Relaxed structures from a DFT study of an O vacancy near the interface of amorphous Al2O3 on amorphous InGaZn4O7

They can include metastable forms and reference structures, such as a clean host or a free molecule. Learned potentials proposed many of the starting structures, and made any amorphous part.

A periodic cell (Al52Ga11In11O154Zn44, charge +1, net moment 1 μB), relaxed in r2SCAN:
272
Lattice="11 0 0 0 11 0 0 0 25.5228" pbc="T T T"
Al 3.621 1.365 0.05
Zn 3.599 4.43 0.049
O 8.551 7.768 0.108
Zn 0.548 1.338 0.237
O 5.583 4.02 0.163
Al 10.666 4.585 0.362
Zn 2.216 6.989 0.399
Zn 5.056 8.613 0.38
Ga 6.63 0.521 0.537
Zn 10.502 7.913 0.453
O 7.036 9.765 0.599
In 7.527 5.794 0.665
O 3.189 8.863 0.783
Zn 8.624 2.294 1.444
O 2.99 5.617 1.439
O 5.992 7.208 1.405
O 3.976 1.886 1.697
O 10.423 1.555 1.847
O 6.869 1.38 2.13
O 7.77 3.96 2.08
O 10.849 4.479 2.148
O 0.873 7.613 2.087
In 7.744 8.44 2.125
In 5.711 3.217 2.3
Zn 4.455 6.529 2.4
O 8.636 6.565 2.486
Zn 1.355 5.699 2.595
Zn 2.369 8.919 2.652
Zn 10.745 10.889 2.823
O 9.548 9.352 2.943
O 1.689 10.705 2.979
Ga 3.059 0.97 3.058
Zn 0.335 2.781 3.181
O 4.873 4.893 3.334
In 8.951 4.832 3.637
Zn 10.531 7.722 3.567
O 3.798 7.924 3.625
O 6.954 9.587 3.644
O 2.173 2.455 3.794
O 4.411 10.997 3.822
Zn 6.315 0.634 3.866
O 5.494 2.526 4.395
O 1.962 5.477 4.452
Zn 5.27 8.966 4.457
Ga 8.645 10.019 4.596
O 10.206 3.37 4.715
In 3.429 3.853 4.695
O 10.283 0.165 4.793
Zn 5.743 5.766 4.849
O 0.944 8.391 4.869
O 9.973 6.311 4.993
Zn 2.62 7.31 5.093
O 7.577 5.038 5.279
Zn 0.981 10.323 5.331
O 7.672 0.44 5.356
O 6.357 7.404 5.573
Zn 4.314 0.55 5.7
In 0.387 4.829 5.751
O 8.94 8.635 5.772
Zn 9.445 1.586 5.914
Ga 8.13 6.874 5.916
O 4.662 4.675 6.109
O 2.464 0.266 6.18
In 6.467 3.252 6.19
O 5.062 9.775 6.215
In 10.751 7.943 6.629
O 1.863 3.595 6.656
O 3.283 7.736 6.844
Zn 6.655 10.81 6.921
O 5.417 1.472 7.045
Zn 1.553 1.669 7.037
O 8.217 2.477 7.141
Zn 5.386 8.171 7.264
O 0.596 6.164 7.428
O 0.781 9.541 7.414
Zn 2.875 9.617 7.395
O 10.732 1.499 7.584
O 8.782 6.911 7.725
Zn 4.701 5.125 7.994
O 6.267 4.042 8.218
Zn 2.373 6.799 8.23
O 6.775 9.604 8.423
Zn 9.726 2.877 8.539
Ga 2 3.848 8.524
O 5.619 6.763 8.542
Zn 4.259 1.195 8.581
Zn 0.07 10.859 8.637
Zn 7.015 2.349 8.79
O 2.588 2.132 8.896
Zn 7.316 5.626 8.864
Zn 10.263 5.725 8.949
O 3.874 10.309 8.927
O 3.135 5.135 9.14
In 8.37 8.51 9.179
O 8.81 4.476 9.339
O 0.417 4.015 9.412
O 9.544 10.149 9.688
O 2.351 7.748 9.846
O 5.712 1.392 9.936
O 8.584 2.044 10.068
Zn 5.711 10.227 10.072
O 10.433 7.158 10.244
O 1.182 10.977 10.252
O 7.541 7.068 10.428
Zn 5.536 7.28 10.402
In 2.859 9.615 10.688
Ga 8.577 0.374 10.818
In 2.157 1.706 10.983
Ga 8.437 3.68 11.102
Ga 1.077 7.272 11.051
Zn 3.474 5.113 11.223
O 4.774 8.842 11.25
O 6.615 3.906 11.338
O 7.206 10.333 11.33
Ga 5.425 2.474 11.386
Zn 0.423 4.401 11.374
Zn 10.807 9.998 11.412
O 3.723 3.193 11.54
Zn 8.988 6.941 11.742
O 3.49 0.318 11.818
O 9.619 4.939 11.837
O 4.945 6.138 11.945
O 1.706 5.778 12.043
O 1.198 8.814 12.049
O 9.782 0.42 12.195
O 0.731 2.666 12.165
O 9.402 8.636 12.656
Zn 6.475 5.3 12.764
O 8.454 2.638 12.877
Zn 4.733 7.839 12.979
Zn 7.748 9.575 13.019
O 5.643 1.617 13.122
Ga 10.185 1.985 13.134
Al 4.125 0.532 13.419
O 8.004 6.219 13.61
Zn 0.015 8.572 13.69
Zn 9.67 5.271 13.789
O 3.01 7.526 13.878
Zn 4.301 3.27 14.019
Al 2.002 6.07 14.014
Ga 7.11 2.418 14.106
Zn 1.573 2.681 14.145
O 6.335 8.3 14.111
O 2.712 4.426 14.231
O 0.22 6.654 14.237
O 3.2 1.662 14.301
O 6.178 4.066 14.326
O 4.225 9.978 14.331
O 0.208 1.243 14.42
O 10.509 3.712 14.396
O 7.205 10.617 14.607
O 1.232 9.61 14.846
Al 2.856 8.915 14.939
Al 7.576 7.298 14.966
Al 5.782 9.738 15.244
Al 0.367 10.992 15.555
O 7.779 1.876 15.765
O 9.043 7.816 15.842
Al 8.121 0.17 15.974
Al 5.886 4.756 16.046
O 4.353 5.693 16.006
O 1.832 6.013 16.003
O 9.71 10.419 15.959
O 4.575 3.244 16.145
Al 10.729 3.75 16.115
Al 2.959 4.427 16.137
Al 0.184 6.691 16.063
O 1.472 3.254 16.269
O 6.863 6.344 16.253
O 5.306 0.149 16.558
O 10.085 5.4 16.594
O 3.185 8.416 16.591
O 6.345 8.884 16.701
O 7.365 4.125 16.992
Al 9.733 8.959 16.958
O 0.9 0.514 17.072
Al 4.813 1.778 17.084
O 0.326 8.173 17.084
O 9.831 2.825 17.252
Al 3.494 6.492 17.387
Al 1.593 1.99 17.528
Al 7.936 2.506 17.53
Al 8.493 5.381 17.508
O 7.722 0 17.732
Al 6.411 7.452 17.799
Al 1.922 8.649 17.828
O 3.268 1.542 17.945
O 3.062 4.716 17.93
Al 6.058 10.238 17.968
O 6.137 2.304 18.209
O 5.008 6.558 18.434
O 7.767 6.603 18.594
O 2.423 7.194 18.63
O 9.48 9.412 18.669
O 1.062 2.912 18.946
O 2.205 10.031 18.854
O 8.758 1.871 19.124
Al 10.16 3.054 19.096
O 9.131 4.545 19.079
O 5.982 8.822 19.083
Al 8.918 0.106 19.256
Al 3.301 0.353 19.254
O 5.056 0.109 19.352
Al 2.482 4.165 19.469
Al 5.716 3.096 19.706
Al 10.025 8.424 20.009
O 3.92 3.109 20.113
O 6.433 4.686 20.061
O 1.127 5.276 20.077
Al 8.168 5.597 20.142
Al 5.173 5.93 20.073
O 0.741 8.386 20.145
O 10.649 0.246 20.306
Al 2.028 6.944 20.334
Al 1.181 10.114 20.433
O 9.398 6.905 20.454
Al 5.009 8.651 20.549
O 7.737 10.749 20.585
O 3.555 5.596 20.653
O 2.411 0.436 20.8
Al 6.086 0.357 20.854
O 10.488 3.016 20.976
O 3.291 8.364 20.99
O 5.899 2.075 21.143
O 5.831 7.166 21.18
Al 0.555 4.361 21.438
Al 10.827 1.429 21.643
O 9.544 9.118 21.582
O 5.347 9.955 21.685
Al 4.254 2.645 21.852
O 2.168 3.753 22.069
O 8.33 5.577 22.054
O 1.816 6.651 22.15
Al 9.054 7.272 22.162
Al 8.079 9.962 22.179
O 0.953 10.059 22.361
Al 3.276 5.352 22.519
Al 2.353 0.31 22.596
O 3.968 1.139 22.757
O 4.715 4.105 22.81
Al 2.947 8.079 22.759
O 7.613 8.174 22.82
O 6.874 0.294 22.962
O 1.053 1.603 22.959
O 10.764 4.838 22.962
Al 5.956 7.268 23.049
O 4.202 6.858 23.175
Al 8.947 4.569 23.344
O 10.4 7.51 23.302
O 7.557 3.342 23.375
Al 10.603 9.333 23.356
Al 5.046 10.577 23.398
O 3.261 9.847 23.494
Al 7.929 1.605 23.556
Al 0.801 6.37 23.675
Al 1.662 3.29 23.81
O 8.951 10.041 23.805
Al 6.066 4.268 23.962
O 2.274 5.108 24.099
O 6.602 5.943 24.116
O 5.788 8.874 24.123
O 1.912 7.881 24.239
Al 7.703 8.959 24.607
O 3.07 2.767 24.751
Al 2.094 9.583 25.025
O 5.055 0.433 25.075
O 0.412 3.173 25.125
O 9.055 4.719 25.128
O 0.263 9.566 25.078
O 8.029 1.457 25.281
O 0.32 6.154 25.435
O 2.172 0.347 25.465

A periodic cell (Al52Ga11In11O154Zn44), relaxed in r2SCAN:
272
Lattice="11 0 0 0 11 0 0 0 25.5228" pbc="T T T"
Zn 2.986 4.376 0.122
O 8.58 7.68 0.074
Zn 0.679 1.329 0.188
Al 10.655 4.562 0.315
Zn 5.074 8.6 0.441
Zn 2.173 7.107 0.482
Zn 10.514 7.89 0.476
In 7.598 5.785 0.628
O 7.08 9.652 0.647
Ga 6.647 0.398 0.671
O 3.197 8.903 0.745
O 4.158 2.004 1.351
Zn 8.652 2.249 1.415
O 2.952 5.642 1.439
O 6.008 7.146 1.409
O 10.474 1.543 1.747
O 7.646 3.944 1.941
O 10.84 4.457 2.095
O 0.898 7.625 2.086
O 6.954 1.307 2.22
In 7.769 8.363 2.182
Zn 4.479 6.474 2.418
In 5.715 3.104 2.485
O 8.698 6.509 2.456
O 1.749 10.825 2.472
Zn 1.298 5.695 2.632
Zn 2.426 9.018 2.647
Ga 3.15 1.05 2.7
Zn 10.811 10.885 2.776
O 9.572 9.341 2.951
Zn 0.364 2.749 3.12
O 4.848 4.845 3.375
O 2.27 2.498 3.543
O 4.395 0.038 3.617
In 8.927 4.762 3.599
Zn 10.567 7.72 3.579
O 3.795 7.923 3.586
O 6.98 9.525 3.689
Zn 6.355 0.503 3.891
O 5.452 2.42 4.492
O 1.925 5.489 4.475
Zn 5.274 8.909 4.454
Ga 8.715 10.006 4.615
O 10.343 0.173 4.747
O 10.212 3.323 4.666
In 3.361 3.843 4.746
O 0.981 8.45 4.845
Zn 5.735 5.75 4.881
O 9.952 6.325 4.991
Zn 2.624 7.312 5.078
O 7.571 5.002 5.252
O 7.725 0.415 5.367
Zn 4.326 0.674 5.522
Zn 0.957 10.352 5.463
O 6.384 7.396 5.587
In 0.344 4.805 5.772
O 8.971 8.655 5.846
Zn 9.468 1.621 5.871
Ga 8.172 6.856 5.905
O 2.515 0.318 6.134
O 4.672 4.65 6.133
O 5.007 9.825 6.148
In 6.478 3.25 6.226
O 1.896 3.585 6.648
In 10.807 7.947 6.626
O 3.332 7.735 6.825
Zn 6.625 10.825 6.895
O 5.431 1.462 7.05
Zn 1.582 1.667 7.062
O 8.242 2.471 7.155
Zn 5.428 8.182 7.243
Zn 3.037 9.666 7.288
O 0.628 6.176 7.446
O 0.852 9.556 7.41
O 10.754 1.482 7.578
O 8.761 6.854 7.737
Zn 4.724 5.136 8.004
Zn 2.413 6.828 8.226
O 6.284 4.037 8.262
O 6.738 9.584 8.384
Zn 9.747 2.876 8.526
Ga 2.024 3.861 8.522
Zn 4.273 1.206 8.563
O 5.635 6.773 8.553
Zn 0.092 10.848 8.635
Zn 7.038 2.331 8.797
O 2.614 2.146 8.936
Zn 7.344 5.621 8.861
Zn 10.292 5.718 8.941
O 3.899 10.318 8.931
In 8.348 8.495 9.114
O 3.16 5.137 9.165
O 0.45 4.002 9.435
O 8.841 4.468 9.372
O 9.552 10.112 9.672
O 5.721 1.397 9.949
O 2.41 7.72 9.879
O 8.616 2.03 10.083
Zn 5.709 10.227 10.062
O 10.486 7.117 10.274
O 1.179 10.971 10.271
O 7.565 7.079 10.437
Zn 5.556 7.289 10.407
In 2.868 9.619 10.671
Ga 8.594 0.346 10.792
In 2.156 1.711 10.998
Ga 8.472 3.674 11.11
Ga 1.128 7.241 11.072
Zn 3.501 5.129 11.209
O 4.783 8.847 11.264
O 7.212 10.322 11.313
Ga 5.446 2.477 11.394
O 6.653 3.891 11.38
Zn 0.441 4.4 11.384
Zn 10.805 9.932 11.384
O 3.755 3.213 11.638
Zn 9.026 6.924 11.725
O 3.492 0.326 11.818
O 9.643 4.928 11.882
O 4.973 6.14 11.961
O 1.736 5.759 12.096
O 1.218 8.794 12.057
O 9.778 0.355 12.198
O 0.719 2.652 12.194
O 9.415 8.605 12.677
Zn 6.513 5.313 12.769
O 8.499 2.637 12.909
Zn 4.746 7.841 12.981
Zn 7.769 9.57 13
O 5.65 1.613 13.138
Ga 10.193 1.909 13.111
Al 4.118 0.555 13.42
O 8.032 6.205 13.652
Zn 0.036 8.553 13.695
Zn 9.697 5.25 13.831
Zn 4.259 3.3 13.943
O 3.033 7.522 13.91
Ga 7.116 2.428 14.096
Al 2.014 6.072 14.059
O 6.347 8.292 14.136
Zn 1.524 2.71 14.198
O 3.168 1.678 14.294
O 6.171 4.066 14.322
O 2.669 4.415 14.318
O 0.253 6.66 14.311
O 4.25 10.001 14.32
O 0.172 1.265 14.475
O 10.575 3.751 14.515
O 7.233 10.619 14.591
O 1.249 9.636 14.81
Al 2.873 8.949 14.918
Al 7.603 7.304 14.983
Al 5.805 9.75 15.239
Al 0.385 10.982 15.564
O 7.814 1.886 15.752
O 9.053 7.817 15.891
Al 8.147 0.176 15.955
Al 5.884 4.742 16.037
O 4.365 5.686 16.02
O 9.727 10.419 15.965
O 4.566 3.24 16.124
O 1.869 6.032 16.096
Al 0.209 6.701 16.137
Al 10.733 3.77 16.237
Al 2.978 4.387 16.2
O 6.904 6.334 16.285
O 1.46 3.25 16.449
O 5.354 0.161 16.548
O 3.21 8.514 16.575
O 10.079 5.425 16.685
O 6.405 8.925 16.704
Al 4.808 1.774 17.044
O 7.362 4.105 16.99
Al 9.745 8.977 16.985
O 0.947 0.45 17.093
O 0.355 8.233 17.095
O 9.865 2.809 17.397
Al 3.459 6.493 17.367
Al 7.85 2.45 17.526
Al 8.403 5.454 17.488
Al 1.624 1.918 17.622
O 7.764 0.084 17.727
Al 6.388 7.51 17.803
Al 1.966 8.756 17.821
O 3.314 1.473 17.913
O 3.107 4.695 17.984
Al 6.104 10.291 17.983
O 6.098 2.305 18.188
O 4.988 6.61 18.41
O 7.719 6.674 18.622
O 2.431 7.265 18.578
O 9.456 9.437 18.688
O 2.308 10.056 18.959
O 9.006 4.639 19.095
O 5.989 8.864 19.075
O 8.573 1.913 19.208
O 1.337 2.638 19.247
Al 9.853 3.129 19.188
Al 8.993 0.158 19.316
Al 3.37 0.41 19.319
O 5.119 0.151 19.42
Al 2.566 4.184 19.57
Al 5.747 3.053 19.724
O 1.094 5.346 19.892
O 6.405 4.673 20.048
Al 5.154 5.917 20.015
Al 10.028 8.459 20.022
O 10.803 0.322 20.149
O 3.964 3.031 20.103
O 0.743 8.414 20.125
Al 8.082 5.698 20.163
Al 2.009 6.984 20.253
O 9.4 6.934 20.469
Al 5.028 8.622 20.533
Al 1.234 10.101 20.505
O 3.522 5.596 20.552
O 7.81 10.767 20.639
O 2.369 0.601 20.85
Al 0.762 1.748 20.84
O 10.516 3.109 20.846
Al 6.154 0.328 20.944
O 3.306 8.352 20.937
O 5.86 7.119 21.14
O 5.914 2.052 21.202
Al 0.466 4.546 21.286
O 9.594 9.165 21.599
O 5.385 9.893 21.691
Al 4.255 2.576 21.831
O 2.084 3.858 21.828
O 8.288 5.624 22.071
O 1.781 6.668 22.058
Al 9.073 7.291 22.178
Al 8.139 9.999 22.241
Al 3.234 5.365 22.414
O 1.038 10.017 22.404
O 4.655 4.156 22.566
O 1.073 1.755 22.684
Al 2.949 8.067 22.707
O 7.624 8.142 22.817
Al 2.262 0.374 22.917
O 3.963 1.178 22.928
O 10.758 4.856 22.876
O 6.844 0.264 22.97
Al 5.956 7.18 23.048
O 7.708 3.305 23.119
O 4.191 6.823 23.075
Al 9.003 4.526 23.26
O 10.425 7.512 23.289
Al 10.637 9.335 23.38
O 3.367 9.724 23.445
Al 5.102 10.341 23.442
Al 1.523 3.314 23.591
Al 6.098 4.136 23.566
Al 0.822 6.393 23.656
O 8.975 9.988 23.845
Al 7.201 1.781 23.861
O 2.177 5.106 23.94
O 6.45 5.751 24.153
O 1.946 7.833 24.209
O 5.834 8.726 24.16
O 5.73 2.66 24.513
O 2.975 2.877 24.59
Al 7.74 8.896 24.624
O 2.123 0.389 24.831
Al 4.181 1.702 25.003
O 0.426 3.187 25.046
O 9.062 4.679 25.042
Al 2.132 9.572 24.951
O 5.12 0.166 25.105
O 0.3 9.494 25.1
O 8.01 1.339 25.315
O 0.333 6.13 25.414

A periodic cell (Al52Ga11In11O154Zn44, charge +2), relaxed in r2SCAN:
272
Lattice="11 0 0 0 11 0 0 0 25.5228" pbc="T T T"
Zn 3.515 4.415 0.016
O 8.562 7.782 0.098
Zn 0.552 1.328 0.238
O 5.53 4.028 0.152
Al 10.682 4.551 0.309
Zn 2.189 7.011 0.417
Zn 10.511 7.92 0.424
Zn 5.054 8.554 0.362
Ga 6.574 0.491 0.64
O 7.044 9.763 0.6
In 7.554 5.809 0.686
O 3.2 8.878 0.764
O 2.975 5.613 1.414
O 5.997 7.198 1.415
Zn 8.613 2.297 1.493
O 3.965 1.889 1.642
O 10.409 1.551 1.825
O 7.748 3.972 2.081
O 10.865 4.448 2.094
O 0.873 7.614 2.07
In 7.747 8.442 2.134
O 6.853 1.394 2.182
In 5.683 3.239 2.303
Zn 4.434 6.527 2.395
O 8.649 6.568 2.482
Zn 1.34 5.684 2.587
Zn 2.369 8.938 2.647
O 1.691 10.739 2.807
Zn 10.756 10.887 2.837
O 9.543 9.358 2.945
Ga 3.051 0.984 3.022
Zn 0.333 2.78 3.167
O 4.848 4.903 3.339
In 8.94 4.837 3.649
Zn 10.535 7.729 3.567
O 3.782 7.931 3.614
O 6.938 9.598 3.636
O 4.386 0.016 3.817
O 2.173 2.461 3.772
Zn 6.286 0.657 3.921
O 5.476 2.547 4.396
O 1.951 5.476 4.445
Zn 5.263 8.96 4.457
Ga 8.627 10.019 4.594
O 10.199 3.373 4.695
In 3.416 3.849 4.713
O 10.27 0.171 4.792
Zn 5.724 5.766 4.857
O 0.929 8.404 4.873
O 9.978 6.305 4.991
Zn 2.604 7.319 5.09
O 7.564 5.05 5.284
O 7.662 0.436 5.37
Zn 0.9 10.307 5.444
O 6.335 7.41 5.572
Zn 4.27 0.535 5.705
In 0.385 4.819 5.751
O 8.929 8.625 5.755
Zn 9.428 1.582 5.927
Ga 8.105 6.88 5.925
O 4.653 4.676 6.122
O 2.429 0.247 6.198
In 6.449 3.254 6.207
O 5.045 9.773 6.21
In 10.723 7.907 6.639
O 1.861 3.585 6.663
O 3.268 7.73 6.848
Zn 6.63 10.813 6.931
O 5.388 1.47 7.034
Zn 1.549 1.664 7.067
O 8.209 2.482 7.148
Zn 5.373 8.175 7.271
O 0.593 6.141 7.439
O 0.749 9.516 7.43
Zn 2.866 9.604 7.412
O 10.722 1.48 7.593
O 8.785 6.921 7.727
Zn 4.702 5.134 8.006
O 6.262 4.041 8.235
Zn 2.364 6.795 8.241
O 6.758 9.601 8.425
Ga 2.001 3.845 8.534
O 5.628 6.767 8.549
Zn 4.256 1.19 8.589
Zn 9.731 2.867 8.553
Zn 0.065 10.847 8.663
Zn 7.022 2.355 8.809
O 2.586 2.128 8.92
Zn 7.319 5.617 8.886
O 3.864 10.304 8.936
Zn 10.274 5.711 8.972
O 3.136 5.13 9.152
In 8.348 8.51 9.193
O 0.423 3.996 9.434
O 8.816 4.467 9.356
O 9.547 10.127 9.707
O 5.712 1.39 9.941
O 2.364 7.733 9.865
O 8.594 2.031 10.08
Zn 5.704 10.225 10.084
O 10.456 7.13 10.272
O 1.173 10.966 10.278
O 7.551 7.053 10.443
Zn 5.54 7.278 10.411
In 2.857 9.608 10.704
Ga 8.586 0.361 10.828
In 2.148 1.699 11.006
Ga 8.454 3.666 11.119
Ga 1.099 7.25 11.079
Zn 3.483 5.113 11.225
O 4.776 8.836 11.263
O 7.217 10.304 11.321
Ga 5.426 2.469 11.393
O 6.629 3.89 11.352
Zn 0.438 4.387 11.396
Zn 10.803 9.96 11.436
O 3.728 3.194 11.591
O 3.494 0.318 11.823
Zn 9.009 6.912 11.753
O 9.637 4.918 11.868
O 4.958 6.13 11.952
O 1.724 5.756 12.077
O 1.213 8.794 12.075
O 9.774 0.386 12.223
O 0.724 2.652 12.202
O 9.424 8.603 12.679
Zn 6.492 5.295 12.766
O 8.476 2.633 12.885
Zn 4.745 7.827 12.987
Zn 7.776 9.558 13.01
O 5.643 1.609 13.128
Ga 10.189 1.946 13.156
Al 4.125 0.529 13.427
O 8.025 6.188 13.63
Zn 0.035 8.534 13.721
Zn 9.685 5.221 13.826
O 3.029 7.495 13.904
Zn 4.27 3.273 13.994
Ga 7.111 2.42 14.088
Al 2.01 6.048 14.059
O 6.353 8.276 14.129
Zn 1.551 2.67 14.2
O 3.191 1.647 14.32
O 6.169 4.057 14.323
O 2.663 4.388 14.31
O 0.242 6.618 14.292
O 4.25 9.967 14.322
O 0.211 1.23 14.46
O 10.505 3.678 14.501
O 7.226 10.618 14.579
Al 2.881 8.908 14.932
O 1.258 9.6 14.854
Al 7.603 7.279 14.973
Al 5.814 9.731 15.23
Al 0.397 10.969 15.58
O 7.833 1.884 15.731
Al 8.164 0.172 15.928
O 9.071 7.779 15.858
O 9.732 10.392 15.943
Al 5.882 4.726 16.044
O 4.359 5.666 16.028
O 4.559 3.23 16.125
O 1.854 6.003 16.089
Al 0.186 6.659 16.119
Al 10.703 3.724 16.225
Al 2.959 4.382 16.21
O 6.901 6.316 16.28
O 1.44 3.249 16.444
O 5.339 0.141 16.54
O 3.22 8.432 16.584
O 10.061 5.381 16.661
O 6.44 8.916 16.693
Al 4.795 1.759 17.033
O 7.356 4.084 17.003
Al 9.743 8.946 16.958
O 0.904 0.475 17.117
O 0.341 8.178 17.096
O 9.862 2.778 17.417
Al 3.477 6.477 17.377
Al 7.849 2.418 17.523
Al 8.402 5.431 17.486
Al 1.6 1.936 17.633
O 7.769 0.109 17.703
Al 6.394 7.499 17.798
Al 1.952 8.664 17.808
O 3.295 1.482 17.907
O 3.107 4.673 18.005
Al 6.116 10.281 17.954
O 6.087 2.289 18.176
O 4.996 6.602 18.422
O 7.735 6.672 18.61
O 2.439 7.207 18.61
O 9.441 9.42 18.657
O 2.289 9.999 18.892
O 9.016 4.629 19.105
O 5.978 8.865 19.057
Al 3.352 0.349 19.24
O 8.557 1.909 19.228
Al 9.846 3.114 19.21
Al 8.99 0.151 19.277
O 1.339 2.64 19.276
O 5.097 0.14 19.383
Al 2.574 4.174 19.598
Al 5.771 3.084 19.693
O 6.408 4.703 20.046
O 1.1 5.308 19.968
Al 5.15 5.938 20.038
Al 10.001 8.425 19.981
O 10.782 0.309 20.12
O 0.718 8.364 20.079
O 4.005 3.072 20.171
Al 8.077 5.687 20.156
Al 1.987 6.952 20.281
Al 1.186 10.058 20.406
O 9.385 6.918 20.476
Al 5.008 8.654 20.517
O 3.54 5.581 20.627
O 7.794 10.742 20.59
O 2.329 0.542 20.748
Al 0.756 1.721 20.832
Al 6.144 0.344 20.864
O 10.507 3.066 20.896
O 3.288 8.38 20.961
O 5.837 7.167 21.144
O 6.032 2.082 21.154
Al 0.449 4.509 21.364
O 9.609 9.159 21.565
O 5.394 9.925 21.674
Al 4.417 2.606 21.862
O 2.062 3.859 21.935
O 8.252 5.626 22.064
O 1.782 6.668 22.103
Al 9.065 7.288 22.176
Al 8.128 9.962 22.168
O 1.062 9.967 22.314
Al 3.237 5.359 22.48
Al 2.368 0.294 22.609
O 4.035 1.081 22.677
O 1.177 1.659 22.712
Al 2.92 8.089 22.721
O 4.697 4.111 22.797
O 7.628 8.213 22.796
O 6.88 0.301 22.927
O 10.678 4.917 22.91
Al 5.953 7.297 23.018
O 4.192 6.863 23.124
Al 8.9 4.629 23.344
O 10.403 7.543 23.309
Al 10.639 9.364 23.312
O 7.486 3.393 23.376
Al 5.052 10.525 23.382
O 3.299 9.827 23.483
Al 7.535 1.696 23.706
Al 1.644 3.239 23.674
Al 0.795 6.38 23.661
O 8.977 10.08 23.782
Al 5.996 4.362 23.986
O 2.236 5.084 24.032
O 6.588 6.001 24.131
O 5.803 8.881 24.119
O 1.925 7.864 24.227
O 3.075 2.765 24.642
Al 7.733 8.986 24.602
O 5.092 0.482 25.026
O 0.395 3.135 25.016
O 0.284 9.579 25.043
Al 2.11 9.577 25.001
O 9.042 4.707 25.119
O 2.176 0.373 25.314
O 7.947 1.471 25.329
O 0.314 6.139 25.412
Al 3.623 1.387 25.509
